Relaxed structures from a DFT study of interstitial Cu at the Lomer edge dislocation in Ge (Fd-3m)

They can include metastable forms and reference structures, such as a clean host or a free molecule. Learned potentials proposed many of the starting structures, and made any amorphous part.

The defect in the dipole's cell (CuGe560, charge -1), relaxed in r2SCAN:
561
Lattice="19.962 -20.1924 -2.0262 19.9653 20.1924 1.9898 0 0 16.0607" pbc="T T T"
Ge 28.544 -6.307 -0.055
Ge 30.6 -4.777 -0.085
Ge 20.058 -18.029 -0.015
Ge 22.159 -16.587 -0.022
Ge 18.199 -16.519 0
Ge 20.492 -12.264 -0.018
Ge 24.499 -12.27 -0.03
Ge 16.586 -12.208 -0.01
Ge 12.657 -12.086 -0.007
Ge 10.643 -10.763 -0.008
Ge 14.66 -10.763 -0.011
Ge 18.558 -10.79 -0.015
Ge 22.499 -10.816 -0.026
Ge 26.565 -10.846 -0.038
Ge 8.646 -6.773 -0.008
Ge 12.64 -6.771 -0.011
Ge 16.516 -6.607 -0.014
Ge 20.391 -6.489 -0.022
Ge 24.423 -6.449 -0.032
Ge 32.655 -6.295 -0.05
Ge 10.642 -5.474 -0.011
Ge 6.783 -5.264 -0.009
Ge 14.504 -5.264 -0.013
Ge 18.351 -5.055 -0.02
Ge 22.33 -5.031 -0.026
Ge 26.388 -4.949 -0.034
Ge 34.82 -4.942 -0.031
Ge 9.4 -1.31 -0.011
Ge 11.891 -1.31 -0.012
Ge 5.643 -0.819 -0.006
Ge 15.649 -0.818 -0.018
Ge 1.621 -0.74 -0.001
Ge 19.68 -0.743 -0.02
Ge 23.719 -0.687 -0.026
Ge 37.522 -0.68 -0.03
Ge 27.777 -0.542 -0.039
Ge 33.547 -0.466 0.02
Ge 19.688 -19.439 1.992
Ge 22.337 -15.154 1.986
Ge 18.369 -15.113 2.006
Ge 20.403 -13.686 1.994
Ge 24.425 -13.736 1.977
Ge 16.519 -13.577 1.999
Ge 10.643 -9.426 1.999
Ge 14.66 -9.423 1.997
Ge 18.558 -9.395 1.992
Ge 22.5 -9.364 1.982
Ge 26.568 -9.342 1.969
Ge 30.609 -9.327 1.964
Ge 8.63 -8.103 2
Ge 12.655 -8.102 1.997
Ge 16.585 -7.978 1.994
Ge 20.486 -7.916 1.987
Ge 24.499 -7.915 1.976
Ge 28.579 -7.822 1.959
Ge 10.645 -4.173 1.996
Ge 6.872 -3.903 1.999
Ge 14.419 -3.903 1.995
Ge 18.169 -3.638 1.988
Ge 22.151 -3.596 1.982
Ge 26.265 -3.486 1.977
Ge 34.971 -3.485 1.983
Ge 30.631 -3.213 1.96
Ge 8.873 -2.598 1.996
Ge 12.417 -2.599 1.996
Ge 5.196 -2.217 2.001
Ge 16.095 -2.216 1.989
Ge 20.045 -2.152 1.986
Ge 24.065 -2.106 1.981
Ge 37.164 -2.1 1.976
Ge 28.231 -1.954 1.979
Ge 33.032 -1.93 2.001
Ge 8.278 1.974 1.998
Ge 13.015 1.974 1.991
Ge 4.112 2.116 2.004
Ge 17.183 2.116 1.987
Ge 21.203 2.159 1.984
Ge 25.14 2.233 1.99
Ge 36.107 2.266 2.015
Ge 28.843 2.597 1.98
Ge 32.386 2.61 1.988
Ge 10.645 3.243 1.992
Ge 6.307 3.499 1.997
Ge 14.985 3.499 1.99
Ge 19.099 3.604 1.987
Ge 23.074 3.653 1.989
Ge 26.836 3.901 1.984
Ge 34.391 3.913 1.988
Ge 30.61 4.178 1.986
Ge 8.62 7.832 1.991
Ge 12.669 7.833 1.989
Ge 16.75 7.925 1.989
Ge 20.762 7.926 1.987
Ge 24.666 7.982 1.984
Ge 28.596 8.104 1.984
Ge 10.643 9.342 1.984
Ge 14.682 9.351 1.987
Ge 18.752 9.376 1.99
Ge 22.694 9.402 1.985
Ge 26.591 9.427 1.985
Ge 24.736 13.585 1.984
Ge 16.824 13.748 1.994
Ge 20.859 13.704 1.99
Ge 22.9 15.137 1.986
Ge 18.92 15.164 1.99
Ge 20.048 -18.034 3.999
Ge 22.151 -16.592 3.99
Ge 18.176 -16.54 4.007
Ge 20.494 -12.261 3.999
Ge 24.499 -12.27 3.984
Ge 16.586 -12.207 4.006
Ge 12.656 -12.085 4.009
Ge 10.642 -10.762 4.008
Ge 14.659 -10.762 4.005
Ge 18.559 -10.789 4.001
Ge 22.501 -10.814 3.991
Ge 26.567 -10.847 3.977
Ge 8.646 -6.772 4.008
Ge 12.641 -6.771 4.004
Ge 16.518 -6.606 4.001
Ge 20.394 -6.488 3.993
Ge 24.429 -6.448 3.984
Ge 28.565 -6.301 3.969
Ge 32.663 -6.306 3.979
Ge 10.643 -5.474 4.005
Ge 6.783 -5.264 4.007
Ge 14.505 -5.264 4.003
Ge 18.353 -5.055 3.996
Ge 22.335 -5.03 3.99
Ge 26.402 -4.952 3.981
Ge 34.82 -4.951 3.986
Ge 30.621 -4.766 3.982
Ge 9.399 -1.31 4.004
Ge 11.891 -1.31 4.003
Ge 5.639 -0.82 4.009
Ge 15.652 -0.819 3.997
Ge 1.609 -0.742 4.014
Ge 19.684 -0.743 3.995
Ge 23.725 -0.689 3.991
Ge 37.5 -0.685 3.986
Ge 27.82 -0.548 3.99
Ge 33.415 -0.535 4.014
Ge 7.867 0.557 4.005
Ge 13.423 0.557 3.998
Ge 3.764 0.697 4.011
Ge 17.527 0.697 3.994
Ge 21.568 0.751 3.992
Ge 25.596 0.834 3.995
Ge 35.637 0.846 4.002
Ge 29.366 1.311 3.992
Ge 31.861 1.316 3.994
Ge 10.646 4.779 3.999
Ge 6.438 4.961 4.004
Ge 14.854 4.961 3.997
Ge 18.918 5.039 3.994
Ge 22.893 5.066 3.997
Ge 26.748 5.266 3.991
Ge 34.472 5.273 3.994
Ge 30.609 5.477 3.995
Ge 8.594 6.312 3.998
Ge 12.696 6.313 3.996
Ge 16.827 6.457 3.996
Ge 20.856 6.5 3.997
Ge 24.736 6.61 3.992
Ge 28.611 6.775 3.993
Ge 32.605 6.777 3.991
Ge 18.752 10.828 3.998
Ge 22.694 10.797 3.993
Ge 26.591 10.767 3.992
Ge 14.682 10.855 3.995
Ge 24.667 12.214 3.992
Ge 16.752 12.279 3.999
Ge 20.765 12.276 3.996
Ge 12.672 12.378 3.987
Ge 19.111 16.598 4
Ge 23.088 16.554 3.995
Ge 21.215 18.043 3.995
Ge 19.681 -19.442 6.007
Ge 22.33 -15.16 5.996
Ge 18.36 -15.122 6.01
Ge 20.396 -13.692 6.002
Ge 24.417 -13.747 5.985
Ge 16.515 -13.58 6.012
Ge 10.643 -9.426 6.015
Ge 14.66 -9.422 6.012
Ge 18.559 -9.395 6.007
Ge 22.501 -9.363 5.997
Ge 26.568 -9.345 5.984
Ge 30.608 -9.332 5.983
Ge 8.63 -8.103 6.016
Ge 12.655 -8.101 6.012
Ge 16.585 -7.977 6.009
Ge 20.487 -7.916 6.002
Ge 24.501 -7.915 5.992
Ge 28.579 -7.824 5.976
Ge 10.644 -4.173 6.012
Ge 6.87 -3.903 6.014
Ge 14.42 -3.902 6.01
Ge 18.171 -3.637 6.003
Ge 22.155 -3.597 5.998
Ge 26.272 -3.494 5.993
Ge 34.947 -3.491 5.998
Ge 30.609 -3.242 5.992
Ge 8.872 -2.597 6.012
Ge 12.416 -2.599 6.011
Ge 5.192 -2.218 6.017
Ge 16.096 -2.216 6.005
Ge 20.048 -2.152 6.002
Ge 24.071 -2.108 5.998
Ge 37.146 -2.106 5.992
Ge 28.241 -1.965 5.997
Ge 32.978 -1.962 6.012
Ge 8.276 1.972 6.012
Ge 13.015 1.973 6.005
Ge 4.107 2.114 6.018
Ge 17.185 2.115 6.002
Ge 21.205 2.158 6
Ge 25.152 2.225 6.004
Ge 36.07 2.232 6.011
Ge 28.838 2.599 6
Ge 32.382 2.601 6.003
Ge 10.645 3.24 6.006
Ge 6.304 3.496 6.01
Ge 14.986 3.497 6.004
Ge 19.101 3.603 6.002
Ge 23.08 3.647 6.003
Ge 26.835 3.905 5.999
Ge 34.383 3.909 6.001
Ge 30.609 4.175 6.003
Ge 8.621 7.831 6.005
Ge 12.671 7.832 6.003
Ge 16.752 7.924 6.004
Ge 20.761 7.928 6.003
Ge 24.667 7.982 6
Ge 28.596 8.106 6
Ge 10.645 9.342 6
Ge 14.684 9.349 6.002
Ge 18.752 9.376 6.005
Ge 22.694 9.402 6.001
Ge 26.591 9.428 6
Ge 24.737 13.585 5.999
Ge 16.83 13.744 6.01
Ge 20.861 13.704 6.005
Ge 22.9 15.136 6.002
Ge 18.921 15.163 6.007
Ge 20.049 -18.032 8.013
Ge 22.152 -16.59 8.006
Ge 18.177 -16.539 8.014
Ge 20.489 -12.266 8.009
Ge 24.488 -12.286 7.989
Ge 16.584 -12.208 8.018
Ge 12.655 -12.085 8.023
Ge 26.551 -10.873 7.976
Ge 10.642 -10.763 8.023
Ge 14.659 -10.763 8.019
Ge 18.556 -10.791 8.014
Ge 22.497 -10.82 8.002
Ge 8.645 -6.772 8.023
Ge 12.64 -6.77 8.019
Ge 16.517 -6.606 8.016
Ge 20.393 -6.488 8.008
Ge 24.428 -6.45 8
Ge 28.557 -6.316 7.988
Ge 32.655 -6.31 7.994
Ge 10.642 -5.474 8.02
Ge 6.781 -5.264 8.022
Ge 14.504 -5.264 8.018
Ge 18.353 -5.055 8.011
Ge 22.334 -5.032 8.007
Ge 26.401 -4.956 8.001
Ge 34.811 -4.952 8.006
Ge 30.609 -4.771 7.996
Ge 9.398 -1.31 8.019
Ge 11.89 -1.31 8.018
Ge 5.636 -0.82 8.024
Ge 15.651 -0.819 8.012
Ge 1.604 -0.744 8.029
Ge 19.684 -0.744 8.01
Ge 23.726 -0.692 8.007
Ge 37.49 -0.689 8.002
Ge 27.832 -0.562 8.016
Ge 33.382 -0.56 8.034
Ge 7.864 0.557 8.02
Ge 13.423 0.557 8.013
Ge 3.76 0.696 8.026
Ge 17.527 0.698 8.01
Ge 21.569 0.75 8.007
Ge 25.603 0.825 8.009
Ge 35.615 0.828 8.013
Ge 29.361 1.311 8.01
Ge 31.855 1.313 8.012
Ge 10.646 4.776 8.012
Ge 6.435 4.958 8.016
Ge 14.855 4.959 8.01
Ge 18.919 5.037 8.008
Ge 22.893 5.067 8.008
Ge 26.748 5.266 8.008
Ge 34.469 5.269 8.008
Ge 30.608 5.477 8.009
Ge 8.593 6.307 8.01
Ge 12.697 6.308 8.009
Ge 16.829 6.453 8.009
Ge 20.856 6.5 8.01
Ge 24.736 6.61 8.007
Ge 28.611 6.775 8.008
Ge 32.605 6.776 8.006
Ge 14.685 10.848 8.013
Ge 18.753 10.827 8.015
Ge 22.694 10.797 8.009
Ge 26.591 10.767 8.007
Ge 24.667 12.214 8.007
Ge 16.752 12.278 8.018
Ge 20.764 12.276 8.012
Ge 12.675 12.367 8.011
Ge 19.1 16.597 8.016
Ge 23.083 16.554 8.01
Ge 21.206 18.041 8.011
Ge 19.688 -19.44 10.022
Ge 22.334 -15.156 10.014
Ge 18.362 -15.121 10.022
Ge 20.397 -13.691 10.017
Ge 24.421 -13.74 10.006
Ge 16.518 -13.579 10.026
Ge 10.642 -9.427 10.03
Ge 14.659 -9.423 10.026
Ge 18.555 -9.396 10.021
Ge 22.494 -9.368 10.009
Ge 26.544 -9.382 9.974
Ge 30.602 -9.344 9.989
Ge 8.629 -8.103 10.031
Ge 12.653 -8.102 10.027
Ge 16.583 -7.978 10.023
Ge 20.483 -7.918 10.016
Ge 24.494 -7.925 10.003
Ge 28.541 -7.887 9.958
Ge 10.643 -4.172 10.028
Ge 6.869 -3.902 10.03
Ge 14.418 -3.902 10.025
Ge 18.169 -3.637 10.018
Ge 22.151 -3.597 10.014
Ge 26.267 -3.496 10.012
Ge 34.942 -3.491 10.019
Ge 30.594 -3.301 10.039
Ge 8.871 -2.597 10.027
Ge 12.415 -2.599 10.026
Ge 5.191 -2.217 10.033
Ge 16.095 -2.216 10.02
Ge 20.045 -2.152 10.017
Ge 24.068 -2.111 10.014
Ge 37.143 -2.107 10.01
Ge 28.245 -1.981 10.023
Ge 32.96 -1.979 10.047
Ge 8.275 1.973 10.027
Ge 13.014 1.973 10.02
Ge 4.107 2.115 10.032
Ge 17.183 2.116 10.017
Ge 21.203 2.16 10.014
Ge 25.144 2.229 10.01
Ge 36.074 2.234 10.012
Ge 28.838 2.598 10.02
Ge 32.38 2.6 10.021
Ge 10.644 3.241 10.022
Ge 6.303 3.497 10.025
Ge 14.984 3.498 10.019
Ge 19.098 3.604 10.017
Ge 23.076 3.651 10.012
Ge 26.834 3.903 10.014
Ge 34.383 3.906 10.015
Ge 30.608 4.175 10.016
Ge 8.618 7.823 10.016
Ge 12.671 7.825 10.015
Ge 16.755 7.918 10.016
Ge 20.762 7.927 10.018
Ge 24.666 7.982 10.015
Ge 28.595 8.105 10.015
Ge 10.645 9.33 10.013
Ge 14.688 9.338 10.016
Ge 18.752 9.375 10.022
Ge 22.694 9.402 10.016
Ge 26.591 9.427 10.015
Ge 24.735 13.586 10.015
Ge 16.823 13.745 10.027
Ge 20.858 13.704 10.021
Ge 22.898 15.137 10.018
Ge 18.916 15.163 10.024
Ge 28.538 -6.374 11.924
Ge 20.055 -18.029 12.028
Ge 22.157 -16.588 12.023
Ge 18.185 -16.533 12.03
Ge 20.491 -12.265 12.025
Ge 24.496 -12.274 12.014
Ge 16.585 -12.208 12.033
Ge 12.656 -12.087 12.038
Ge 26.561 -10.853 12.004
Ge 10.642 -10.764 12.038
Ge 14.659 -10.763 12.034
Ge 18.557 -10.79 12.029
Ge 22.498 -10.817 12.019
Ge 8.644 -6.772 12.038
Ge 12.639 -6.771 12.034
Ge 16.514 -6.607 12.031
Ge 20.387 -6.49 12.022
Ge 24.42 -6.453 12.01
Ge 32.611 -6.314 11.981
Ge 10.641 -5.474 12.035
Ge 6.781 -5.264 12.037
Ge 14.502 -5.264 12.033
Ge 18.348 -5.056 12.026
Ge 22.327 -5.035 12.02
Ge 26.4 -4.977 12.005
Ge 34.784 -4.952 12.025
Ge 30.533 -4.862 12.017
Ge 9.398 -1.309 12.034
Ge 11.89 -1.31 12.034
Ge 5.639 -0.819 12.039
Ge 15.649 -0.818 12.027
Ge 1.609 -0.741 12.043
Ge 19.68 -0.742 12.024
Ge 23.719 -0.686 12.018
Ge 37.499 -0.683 12.014
Ge 27.798 -0.546 12.019
Ge 33.419 -0.532 12.043
Ge 7.866 0.558 12.036
Ge 13.421 0.558 12.028
Ge 3.764 0.697 12.041
Ge 17.524 0.698 12.025
Ge 21.564 0.751 12.022
Ge 25.59 0.837 12.012
Ge 35.633 0.844 12.016
Ge 29.36 1.302 12.027
Ge 31.857 1.311 12.029
Ge 10.645 4.777 12.028
Ge 6.436 4.959 12.033
Ge 14.854 4.96 12.027
Ge 18.918 5.038 12.025
Ge 22.894 5.064 12.023
Ge 26.748 5.265 12.022
Ge 34.472 5.27 12.02
Ge 30.61 5.476 12.024
Ge 8.592 6.309 12.027
Ge 12.695 6.31 12.027
Ge 16.827 6.456 12.026
Ge 20.857 6.499 12.025
Ge 24.735 6.61 12.022
Ge 28.611 6.773 12.022
Ge 32.606 6.776 12.02
Ge 14.682 10.842 12.019
Ge 18.749 10.83 12.03
Ge 22.692 10.797 12.024
Ge 26.59 10.768 12.022
Ge 24.666 12.214 12.022
Ge 16.745 12.279 12.035
Ge 20.762 12.276 12.027
Ge 12.674 12.353 12.021
Ge 19.098 16.598 12.033
Ge 23.082 16.555 12.026
Ge 21.205 18.041 12.027
Cu 29.977 -3.666 13.913
Ge 19.703 -19.438 14.037
Ge 22.336 -15.154 14.03
Ge 18.364 -15.119 14.04
Ge 20.399 -13.69 14.034
Ge 24.424 -13.737 14.023
Ge 16.519 -13.578 14.043
Ge 10.643 -9.427 14.045
Ge 14.659 -9.424 14.042
Ge 18.557 -9.396 14.037
Ge 22.498 -9.365 14.027
Ge 26.566 -9.346 14.013
Ge 30.601 -9.328 14.011
Ge 8.629 -8.103 14.045
Ge 12.654 -8.102 14.042
Ge 16.583 -7.978 14.039
Ge 20.484 -7.917 14.032
Ge 24.497 -7.917 14.02
Ge 28.568 -7.825 13.983
Ge 10.643 -4.172 14.042
Ge 6.872 -3.902 14.044
Ge 14.417 -3.903 14.04
Ge 18.163 -3.638 14.033
Ge 22.135 -3.598 14.026
Ge 26.227 -3.499 14.013
Ge 34.974 -3.47 14.032
Ge 8.873 -2.597 14.042
Ge 12.415 -2.599 14.041
Ge 5.197 -2.217 14.047
Ge 16.091 -2.216 14.035
Ge 20.035 -2.151 14.031
Ge 24.044 -2.11 14.024
Ge 37.167 -2.103 14.022
Ge 28.176 -1.963 14.014
Ge 8.277 1.974 14.043
Ge 13.014 1.974 14.036
Ge 4.111 2.116 14.048
Ge 17.183 2.116 14.032
Ge 21.203 2.16 14.03
Ge 25.146 2.227 14.027
Ge 36.087 2.245 14.025
Ge 28.842 2.598 14.032
Ge 32.386 2.605 14.033
Ge 10.644 3.243 14.038
Ge 6.306 3.499 14.042
Ge 14.984 3.499 14.036
Ge 19.098 3.604 14.033
Ge 23.078 3.648 14.03
Ge 26.835 3.902 14.029
Ge 34.389 3.91 14.029
Ge 30.611 4.176 14.032
Ge 8.618 7.828 14.034
Ge 12.669 7.831 14.034
Ge 16.751 7.923 14.034
Ge 20.762 7.926 14.033
Ge 24.666 7.981 14.03
Ge 28.596 8.104 14.03
Ge 10.642 9.338 14.032
Ge 14.683 9.347 14.033
Ge 18.751 9.376 14.036
Ge 22.694 9.402 14.031
Ge 26.591 9.427 14.03
Ge 24.734 13.586 14.029
Ge 20.854 13.706 14.036
Ge 16.808 13.754 14.044
Ge 22.896 15.137 14.033
Ge 18.912 15.164 14.04
Ge 33.089 -1.868 14.102
Ge 30.761 -2.068 15.367
Ge 13.422 0.558 16.044
Ge 17.524 0.698 16.04
Ge 21.564 0.75 16.037
Ge 25.581 0.846 16.046
Ge 29.368 1.296 16.034
Ge 31.884 1.31 16.043
Ge 10.645 4.78 16.045
Ge 6.437 4.961 16.049
Ge 14.854 4.962 16.043
Ge 18.918 5.039 16.04
Ge 22.894 5.065 16.038
Ge 26.748 5.264 16.037
Ge 34.474 5.27 16.037
Ge 30.61 5.478 16.038
Ge 8.593 6.312 16.044
Ge 12.696 6.312 16.042
Ge 16.826 6.457 16.042
Ge 20.857 6.499 16.041
Ge 24.736 6.61 16.037
Ge 28.611 6.774 16.038
Ge 32.607 6.776 16.036
Ge 18.75 10.83 16.044
Ge 22.693 10.797 16.039
Ge 26.591 10.767 16.037
Ge 14.677 10.855 16.04
Ge 24.666 12.214 16.037
Ge 16.747 12.279 16.046
Ge 20.763 12.276 16.042
Ge 12.664 12.374 16.025
Ge 19.115 16.602 16.046
Ge 23.09 16.555 16.04
Ge 21.218 18.043 16.042
Ge 7.869 0.558 16.051
Ge 3.771 0.699 16.057
Ge 35.704 0.899 16.072
